Relaxed point defects in AlIn15N16 (I-43m)

Each is one defect in a periodic cell, named by the atoms that it adds and removes. Nearby atoms may have rearranged, and its site needn't be the most stable one. Unless it was free, the lattice is the bulk crystal's, which may come from another functional.

In in place of one N atom (Al2In31N31, charge +2), loosely relaxed in r2SCAN+rVV10:
64
Lattice="0 0 -9.8868 0 9.8868 0 9.8868 0 0" pbc="T T T"
In 2.792 4.568 -9.558
N 1.015 0.987 -8.72
N 1.319 6.088 -8.67
N 8.777 8.769 -8.746
N 6.14 1.281 -8.639
N 8.603 3.693 -8.626
N 6.338 6.308 -8.572
N 3.728 8.651 -8.625
In 9.872 2.425 -7.454
In 7.429 0.005 -7.437
In 4.984 2.586 -7.386
In 4.951 7.408 -7.373
In 9.871 7.462 -7.435
In 2.449 9.881 -7.417
In 7.43 4.943 -7.321
In 2.377 5.108 -6.927
N 3.711 1.279 -6.251
N 8.621 1.254 -6.187
N 8.694 6.208 -6.174
N 1.252 8.628 -6.18
N 6.191 8.672 -6.193
N 1.17 3.639 -6.123
N 6.064 3.868 -6.044
N 3.892 6.138 -5.963
In 4.964 0.025 -4.962
In 7.37 2.485 -4.96
In 9.855 9.886 -4.965
In 2.513 2.455 -4.919
In 9.833 4.945 -4.887
Al 4.974 4.951 -4.921
In 7.377 7.402 -4.948
In 2.502 7.469 -4.903
N 3.849 3.818 -3.872
N 6.059 6.058 -3.826
N 1.242 1.226 -3.723
N 6.182 1.239 -3.697
N 8.653 3.653 -3.7
N 1.221 6.224 -3.717
N 8.625 8.64 -3.726
N 3.741 8.659 -3.682
In 2.504 4.937 -2.658
In 7.411 4.945 -2.581
In 7.431 0.007 -2.471
In 9.858 2.406 -2.465
In 4.929 2.5 -2.521
In 4.973 7.375 -2.508
In 9.87 7.459 -2.464
In 2.42 9.826 -2.503
N 3.731 1.173 -1.321
N 6.273 3.638 -1.291
N 8.591 6.196 -1.291
N 6.163 8.63 -1.263
N 1.269 3.751 -1.247
N 8.784 1.075 -1.12
N 3.684 6.087 -1.14
N 1.091 8.773 -1.126
In 2.245 2.021 -0.147
In 5.432 5.068 -0.053
In 7.477 2.38 -0.009
In 9.718 4.937 -0.034
In 7.496 7.534 -0.018
In 2.44 7.575 -0.003
Al 9.833 9.828 -0.005
In 4.965 9.878 -0.005

In in place of one N atom (Al2In31N31, charge +4), loosely relaxed in r2SCAN+rVV10:
64
Lattice="0 0 -9.8868 0 9.8868 0 9.8868 0 0" pbc="T T T"
In 7.581 2.443 -9.878
In 9.863 4.976 -9.881
In 2.38 7.489 -9.883
In 4.943 9.723 -9.881
Al 9.821 9.836 -9.871
In 4.581 2.815 -9.573
N 1.004 1.027 -8.703
N 6.077 1.335 -8.666
N 8.751 8.787 -8.733
N 8.653 3.734 -8.612
N 1.257 6.167 -8.64
N 6.276 6.312 -8.575
N 3.69 8.608 -8.61
In 9.866 2.448 -7.4
In 7.405 4.953 -7.364
In 9.872 7.453 -7.419
In 2.427 9.871 -7.432
In 7.448 9.881 -7.419
In 2.44 5.034 -7.301
In 4.931 7.421 -7.315
In 5.1 2.364 -6.923
N 8.617 1.253 -6.161
N 1.232 3.696 -6.199
N 8.656 6.204 -6.186
N 1.244 8.634 -6.17
N 6.192 8.692 -6.171
N 3.628 1.181 -6.112
N 6.119 3.892 -5.969
N 3.836 6.057 -6.049
In 2.447 2.513 -4.9
In 7.447 2.504 -4.899
Al 4.936 4.976 -4.922
In 9.883 4.985 -4.936
In 2.466 7.388 -4.94
In 7.394 7.391 -4.936
In 4.943 9.845 -4.889
In 9.876 9.864 -4.943
N 3.808 3.855 -3.858
N 6.039 6.071 -3.825
N 6.208 1.224 -3.694
N 1.221 1.254 -3.696
N 8.633 3.749 -3.682
N 1.227 6.196 -3.68
N 8.628 8.635 -3.709
N 3.645 8.682 -3.687
In 4.94 2.527 -2.656
In 4.945 7.44 -2.584
In 9.801 2.445 -2.512
In 2.499 4.946 -2.52
In 7.372 4.995 -2.515
In 9.882 7.447 -2.452
In 2.387 9.858 -2.458
In 7.458 9.882 -2.444
N 1.174 3.756 -1.312
N 3.627 6.297 -1.295
N 6.183 8.611 -1.271
N 3.746 1.333 -1.168
N 8.617 6.177 -1.248
N 8.785 1.106 -1.114
N 6.099 3.683 -1.145
N 1.08 8.798 -1.102
In 1.939 2.191 -0.225
In 5.125 5.468 -0.157
In 7.521 7.505 0

In in place of one N atom (Al2In31N31, charge +3, atomic moments summing to 0.6 μB), loosely relaxed in r2SCAN+rVV10:
64
Lattice="0 0 -9.8868 0 9.8868 0 9.8868 0 0" pbc="T T T"
In 2.8 4.588 -9.579
N 1.018 1.003 -8.718
N 1.321 6.09 -8.674
N 8.779 8.767 -8.744
N 6.147 1.271 -8.645
N 8.599 3.696 -8.623
N 6.317 6.299 -8.579
N 3.724 8.658 -8.624
In 9.867 2.43 -7.448
In 4.945 7.413 -7.373
In 9.87 7.459 -7.433
In 2.44 9.878 -7.413
In 7.438 9.885 -7.433
In 5.011 2.502 -7.333
In 7.417 4.942 -7.325
In 2.366 5.11 -6.933
N 3.694 1.256 -6.225
N 8.623 1.254 -6.183
N 8.685 6.204 -6.18
N 1.246 8.627 -6.175
N 6.192 8.67 -6.194
N 1.171 3.64 -6.123
N 6.055 3.857 -6.05
N 3.887 6.135 -5.971
In 9.855 0 -4.958
In 7.378 2.481 -4.953
In 4.969 0.014 -4.949
In 2.506 2.457 -4.913
Al 4.969 4.949 -4.927
In 9.833 4.95 -4.895
In 7.379 7.404 -4.948
In 2.497 7.463 -4.906
N 3.847 3.818 -3.87
N 6.06 6.054 -3.832
N 1.241 1.232 -3.712
N 6.186 1.238 -3.694
N 8.665 3.654 -3.695
N 1.215 6.222 -3.712
N 8.624 8.641 -3.722
N 3.737 8.652 -3.685
In 2.508 4.945 -2.666
In 7.422 4.951 -2.588
In 7.435 0.007 -2.465
In 9.857 2.405 -2.458
In 4.933 2.505 -2.527
In 4.978 7.381 -2.519
In 9.87 7.464 -2.459
In 2.425 9.822 -2.511
N 3.742 1.177 -1.323
N 6.278 3.639 -1.298
N 8.596 6.195 -1.286
N 6.166 8.627 -1.261
N 1.299 3.757 -1.21
N 3.675 6.105 -1.153
N 8.783 1.085 -1.114
N 1.09 8.787 -1.126
In 2.226 1.991 -0.183
In 5.443 5.115 -0.123
In 7.475 2.386 -0.007
In 9.713 4.946 -0.018
In 7.498 7.534 -0.014
In 2.433 7.588 -0.004
Al 9.83 9.834 -0.001
In 4.966 9.873 -0.006
